Relaxed structures: In0.375Ga0.625As/In0.4375Ga0.5625P on In0.375Ga0.625As(001)

Each layer is strained to the substrate's lattice, and an alloy is one quasirandom cell.

Bulk In0.4375Ga0.5625P, strained in its (001) plane (9 Ga, 7 In and 16 P atoms), relaxed in r2SCAN+rVV10:
32
Lattice="8.2222 0 0 0 8.2222 0 0 0 10.8863" pbc="T T T"
Ga 4.148 4.142 0.744
In 8.185 4.148 0.728
In 8.189 8.183 0.73
Ga 4.151 8.183 0.754
P 2.162 4.22 2.04
P 2.152 8.111 2.068
P 6.076 -0.001 2.177
P 6.057 4.11 2.152
In 2.105 2.071 3.428
Ga 6.111 2.073 3.445
Ga 2.112 6.149 3.413
Ga 6.116 6.15 3.429
P 0.002 6.077 4.627
P 8.111 2.154 4.735
P 4.113 6.165 4.762
P 4.218 2.052 4.87
Ga 8.18 4.152 6.048
Ga 4.138 4.144 6.075
Ga 4.147 8.185 6.085
In 8.186 8.191 6.069
P 2.058 4.112 7.284
P 2.166 0.002 7.369
P 6.148 4.223 7.4
P 6.055 8.117 7.484
In 2.118 2.078 8.819
In 6.112 2.077 8.824
In 2.111 6.146 8.814
Ga 6.113 6.152 8.817
P 8.114 6.166 10.087
P 0.006 2.054 10.205
P 4.223 6.151 10.29
P 4.115 2.062 10.408

A superlattice of the two layers (24 As, 29 Ga, 19 In and 24 P atoms), relaxed in r2SCAN:
96
Lattice="8.2222 0 0 0 8.2222 0 0 0 33.7884" pbc="T T T"
Ga 8.206 4.168 0.633
Ga 4.127 4.161 0.701
Ga 4.128 8.164 0.716
In 8.206 8.172 0.707
As 2.044 4.197 2.03
As 6.18 4.222 2.064
As 2.161 8.126 2.162
As 6.061 8.109 2.198
In 2.092 2.092 3.585
In 6.132 2.095 3.587
Ga 2.088 6.119 3.573
Ga 6.138 6.121 3.613
As 0.011 6.157 4.931
As 4.104 6.054 5.045
As 0.002 2.045 5.102
As 4.111 2.162 5.216
In 0.004 4.146 6.606
Ga 4.109 4.148 6.617
In 0.004 8.169 6.612
In 4.109 8.181 6.612
As 2.157 4.128 8.102
As 6.068 4.129 8.097
As 2.056 8.214 8.219
As 6.169 8.213 8.214
Ga 2.087 2.096 9.531
Ga 6.137 2.096 9.529
Ga 2.086 6.134 9.526
Ga 6.137 6.134 9.525
As 0.001 6.061 10.839
As 0.002 2.174 10.88
As 4.112 6.162 10.926
As 4.111 2.06 10.969
Ga 4.11 4.141 12.33
In 0.003 8.204 12.331
Ga 4.11 8.192 12.326
Ga 0.002 4.147 12.355
As 2.079 4.196 13.731
As 6.145 4.19 13.723
As 2.167 8.139 13.799
As 6.057 8.145 13.789
Ga 2.117 6.153 15.233
Ga 6.11 6.153 15.206
In 2.125 2.073 15.267
In 6.098 2.073 15.269
As 8.209 6.167 16.499
As 0.001 2.052 16.734
As 4.132 6.154 16.719
As 4.109 2.057 16.952
Ga 4.124 4.169 18.217
In 8.198 4.181 18.193
In 8.2 8.148 18.196
Ga 4.125 8.16 18.233
P 2.155 4.23 19.537
P 6.056 4.136 19.608
P 2.143 8.103 19.567
P 6.072 8.198 19.637
In 2.099 2.072 20.912
Ga 6.11 2.075 20.901
Ga 2.109 6.149 20.918
Ga 6.113 6.149 20.919
P 8.218 6.077 22.126
P 8.103 2.153 22.213
P 4.222 2.053 22.342
P 4.115 6.165 22.257
Ga 8.178 4.149 23.537
Ga 4.142 4.141 23.564
Ga 4.15 8.188 23.573
In 8.184 8.194 23.562
P 2.06 4.109 24.775
P 2.167 0.004 24.861
P 6.149 4.22 24.895
P 6.055 8.118 24.98
In 2.121 2.079 26.316
In 6.113 2.078 26.321
In 2.112 6.145 26.309
Ga 6.113 6.15 26.314
P 8.113 6.164 27.59
P 0.007 2.055 27.703
P 4.225 6.148 27.791
P 4.118 2.063 27.904
Ga 4.153 4.138 29.137
In 8.182 4.144 29.121
Ga 4.155 8.186 29.14
In 8.185 8.185 29.117
P 2.164 4.217 30.43
P 2.155 8.114 30.448
P 6.073 0.005 30.574
P 6.058 4.102 30.557
In 2.107 2.066 31.816
Ga 2.114 6.154 31.79
Ga 6.115 6.153 31.82
Ga 6.108 2.068 31.871
P 0.007 6.088 33.005
P 8.13 2.141 33.149
P 4.11 6.165 33.152
P 4.196 2.049 33.297
